Relaxed crystal structures

Sr2YbMgSi2O8 (P21/c), relaxed in r2SCAN:
{"group": "P2_1/a", "cell": {"a": 13.687, "b": 5.446, "c": 9.368, "beta": 91.08}, "sites": [["Sr", "4e", 0.2456, 0.1909, 0.2718], ["Sr", "4e", 0.0946, 0.2264, 0.9276], ["Yb", "4e", 0.0812, 0.7421, 0.4192], ["Mg", "4e", -0.0038, 0.2504, 0.2505], ["Si", "4e", 0.138, 0.2286, 0.5875], ["Si", "4e", 0.1315, 0.7366, 0.0956], ["O", "4e", 0.0791, 0.1944, 0.4347], ["O", "4e", 0.0823, 0.463, 0.6626], ["O", "4e", 0.1166, 0.9829, 0.6811], ["O", "4e", 0.2524, 0.2886, 0.5688], ["O", "4e", 0.115, 0.4815, 0.1847], ["O", "4e", 0.2396, 0.8465, 0.0834], ["O", "4e", 0.0776, 0.7077, 0.9392], ["O", "4e", 0.069, 0.9471, 0.1815]]}

Sr2EuMgSi2O8 (P21/c), relaxed in r2SCAN:
{"group": "P2_1/a", "cell": {"a": 13.877, "b": 5.458, "c": 9.442, "beta": 90.82}, "sites": [["Sr", "4e", 0.2487, 0.195, 0.257], ["Sr", "4e", 0.0893, 0.2333, 0.9237], ["Eu", "4e", 0.0854, 0.7354, 0.4219], ["Mg", "4e", -0.0012, 0.2501, 0.2494], ["Si", "4e", 0.1356, 0.2373, 0.5889], ["Si", "4e", 0.134, 0.7391, 0.0908], ["O", "4e", 0.0818, 0.2182, 0.4332], ["O", "4e", 0.0798, 0.46, 0.673], ["O", "4e", 0.1133, 0.9832, 0.6741], ["O", "4e", 0.2469, 0.3124, 0.5755], ["O", "4e", 0.1132, 0.4823, 0.1749], ["O", "4e", 0.2438, 0.8284, 0.0818], ["O", "4e", 0.0815, 0.719, 0.9346], ["O", "4e", 0.0747, 0.956, 0.175]]}

BaSr3Eu2Mg2Si4O16 (P2/c), relaxed in r2SCAN:
{"group": "P2/n", "cell": {"a": 9.484, "b": 5.474, "c": 13.926, "beta": 90.06}, "sites": [["Ba", "2e", 0.25, 0.2623, 0.25], ["Sr", "2f", 0.75, 0.7916, 0.25], ["Sr", "4g", 0.4167, 0.7456, 0.5812], ["Eu", "4g", 0.9179, 0.2473, 0.5811], ["Mg", "4g", 0.2496, 0.2495, -0.0029], ["Si", "4g", 0.4159, 0.7449, 0.8629], ["Si", "4g", 0.9163, 0.2474, 0.8638], ["O", "4g", 0.3352, 0.4958, 0.8977], ["O", "4g", 0.8382, 1.0049, 0.9082], ["O", "4g", 0.3379, 0.5203, 0.4172], ["O", "4g", 0.8336, 0.0244, 0.4137], ["O", "4g", 0.4117, 0.7293, 0.2493], ["O", "4g", 0.9214, 0.2147, 0.2493], ["O", "4g", 0.4274, 0.2625, 0.0858], ["O", "4g", 0.9226, 0.7567, 0.0938]]}

Sr3Eu3Mg2Si4O16 (P2/c), relaxed in r2SCAN:
{"group": "P2/n", "cell": {"a": 9.439, "b": 5.453, "c": 13.881, "beta": 90.84}, "sites": [["Eu", "2e", 0.25, 0.3069, 0.25], ["Sr", "2f", 0.75, 0.8071, 0.25], ["Sr", "4g", 0.4232, 0.7321, 0.5884], ["Eu", "4g", 0.9231, 0.2336, 0.5885], ["Mg", "4g", 0.2503, 0.2499, -0.0004], ["Si", "4g", 0.4103, 0.7379, 0.8658], ["Si", "4g", 0.9094, 0.2377, 0.8656], ["O", "4g", 0.325, 0.4818, 0.8854], ["O", "4g", 0.8248, 0.9814, 0.8858], ["O", "4g", 0.3257, 0.5438, 0.4243], ["O", "4g", 0.8254, 0.0435, 0.4235], ["O", "4g", 0.4207, 0.6745, 0.2555], ["O", "4g", 0.9228, 0.1759, 0.2558], ["O", "4g", 0.4341, 0.2843, 0.0805], ["O", "4g", 0.9345, 0.7825, 0.0815]]}

NaSr2LuSi2O8 (P21/c), relaxed in r2SCAN:
{"group": "P2_1/a", "cell": {"a": 14.09, "b": 5.437, "c": 9.78, "beta": 93.22}, "sites": [["Sr", "4e", 0.2386, 0.1861, 0.309], ["Sr", "4e", 0.1198, 0.2248, 0.9295], ["Na", "4e", 0.0847, 0.7461, 0.4298], ["Lu", "4e", -0.0054, 0.2533, 0.2527], ["Si", "4e", 0.1403, 0.2267, 0.595], ["Si", "4e", 0.1213, 0.7335, 0.1078], ["O", "4e", 0.0784, 0.2202, 0.4476], ["O", "4e", 0.0986, 0.4532, 0.6851], ["O", "4e", 0.1239, 0.9751, 0.6824], ["O", "4e", 0.2511, 0.2706, 0.5706], ["O", "4e", 0.1233, 0.4508, 0.168], ["O", "4e", 0.2204, 0.8811, 0.0986], ["O", "4e", 0.0696, 0.7184, 0.953], ["O", "4e", 0.0526, 0.8985, 0.2006]]}

Sr2EuMgSi2O8 (P2/c), relaxed in r2SCAN:
{"group": "P2/n", "cell": {"a": 9.439, "b": 5.458, "c": 13.877, "beta": 90.75}, "sites": [["Sr", "2e", 0.25, 0.304, 0.25], ["Sr", "2f", 0.75, 0.8061, 0.25], ["Sr", "4g", 0.4224, 0.7336, 0.5872], ["Eu", "4g", 0.9229, 0.2356, 0.5871], ["Mg", "4g", 0.2502, 0.2497, -0.0002], ["Si", "4g", 0.4107, 0.7384, 0.8652], ["Si", "4g", 0.9101, 0.2381, 0.865], ["O", "4g", 0.3257, 0.4831, 0.8867], ["O", "4g", 0.8258, 0.9829, 0.8873], ["O", "4g", 0.3265, 0.5415, 0.4227], ["O", "4g", 0.8263, 0.0416, 0.4225], ["O", "4g", 0.4205, 0.6806, 0.2542], ["O", "4g", 0.9221, 0.18, 0.2546], ["O", "4g", 0.4333, 0.2824, 0.0816], ["O", "4g", 0.9337, 0.7801, 0.0822]]}

Sr2EuMgSi2O8 (P-1), relaxed in r2SCAN:
{"group": "P-1", "cell": {"a": 5.452, "b": 5.451, "c": 13.874, "alpha": 90.68, "beta": 90.61, "gamma": 60.08}, "sites": [["Sr", "2i", 0.9454, 0.0547, 0.2502], ["Eu", "2i", 0.6868, 0.6581, 0.5868], ["Sr", "2i", 0.3436, 0.3115, 0.9129], ["Mg", "1a", 0, 0, 0], ["Mg", "1b", 0, 0, 0.5], ["Si", "2i", 0.6726, 0.649, 0.8648], ["Si", "2i", 0.3512, 0.3284, 0.6349], ["O", "2i", 0.8427, 0.3096, 0.8873], ["O", "2i", 0.6914, 0.1576, 0.613], ["O", "2i", 0.7843, 0.3672, 0.4225], ["O", "2i", 0.6316, 0.2137, 0.0775], ["O", "2i", 0.7408, 0.6013, 0.2544], ["O", "2i", 0.3978, 0.2596, 0.2459], ["O", "2i", 0.1526, 0.2135, 0.0824], ["O", "2i", 0.7849, 0.8477, 0.4182]]}

Sr2EuMgSi2O8 (P-3), relaxed in r2SCAN:
{"group": "P-3", "cell": {"a": 9.433, "c": 6.933}, "sites": [["Eu", "1b", 0, 0, 0.5], ["Eu", "2d", "1/3", "2/3", 0.4994], ["Mg", "1a", 0, 0, 0], ["Mg", "2d", "1/3", "2/3", 0.0117], ["Sr", "6g", 0.3349, 0.0032, 0.8375], ["Si", "6g", 0.3369, 0.0064, 0.2758], ["O", "6g", 0.3522, 0.0369, 0.5031], ["O", "6g", 0.173, 0.9997, 0.1845], ["O", "6g", 0.4927, 0.1591, 0.1653], ["O", "6g", 0.3347, 0.8408, 0.2]]}
